Relaxed surfaces of Rh2S3 (Pbcn)

Miller indices refer to the conventional cell with roughly a = 8.5 Å, b = 6.0 Å, c = 6.1 Å. A slab's termination, or an adsorbate's site, needn't be the most stable one. Unless it was free, the lattice is the bulk crystal's, which may come from another functional.

A (100) slab (16 Rh and 24 S atoms), relaxed in r2SCAN:
40
Lattice="6.0053 0 0 0 6.1627 0 0 0 29.6893" pbc="T T F"
S 5.354 2.426 7.178
S 0.651 5.507 7.178
Rh 4.612 0.292 7.694
Rh 1.393 3.374 7.694
S 2.676 1.565 8.413
S 3.329 4.646 8.413
Rh 4.507 2.869 9.394
Rh 1.498 5.951 9.394
S 5.369 0.656 9.788
S 0.636 3.738 9.788
S 2.354 0.638 11.423
S 3.651 3.72 11.423
Rh 1.519 2.854 11.804
Rh 4.486 5.936 11.804
S 5.717 1.518 12.712
S 0.289 4.599 12.712
Rh 1.511 0.181 13.618
Rh 4.494 3.262 13.618
S 2.345 2.405 14.009
S 3.66 5.487 14.009
S 5.348 2.405 15.68
S 0.657 5.487 15.68
Rh 4.514 0.181 16.072
Rh 1.492 3.262 16.072
S 2.714 1.518 16.977
S 3.291 4.599 16.977
Rh 4.522 2.854 17.885
Rh 1.484 5.936 17.885
S 5.357 0.638 18.267
S 0.648 3.72 18.267
S 2.367 0.656 19.901
S 3.639 3.738 19.901
Rh 1.504 2.869 20.295
Rh 4.501 5.951 20.295
S 5.679 1.565 21.277
S 0.327 4.646 21.277
Rh 1.609 0.292 21.995
Rh 4.396 3.374 21.995
S 2.352 2.426 22.511
S 3.654 5.507 22.511
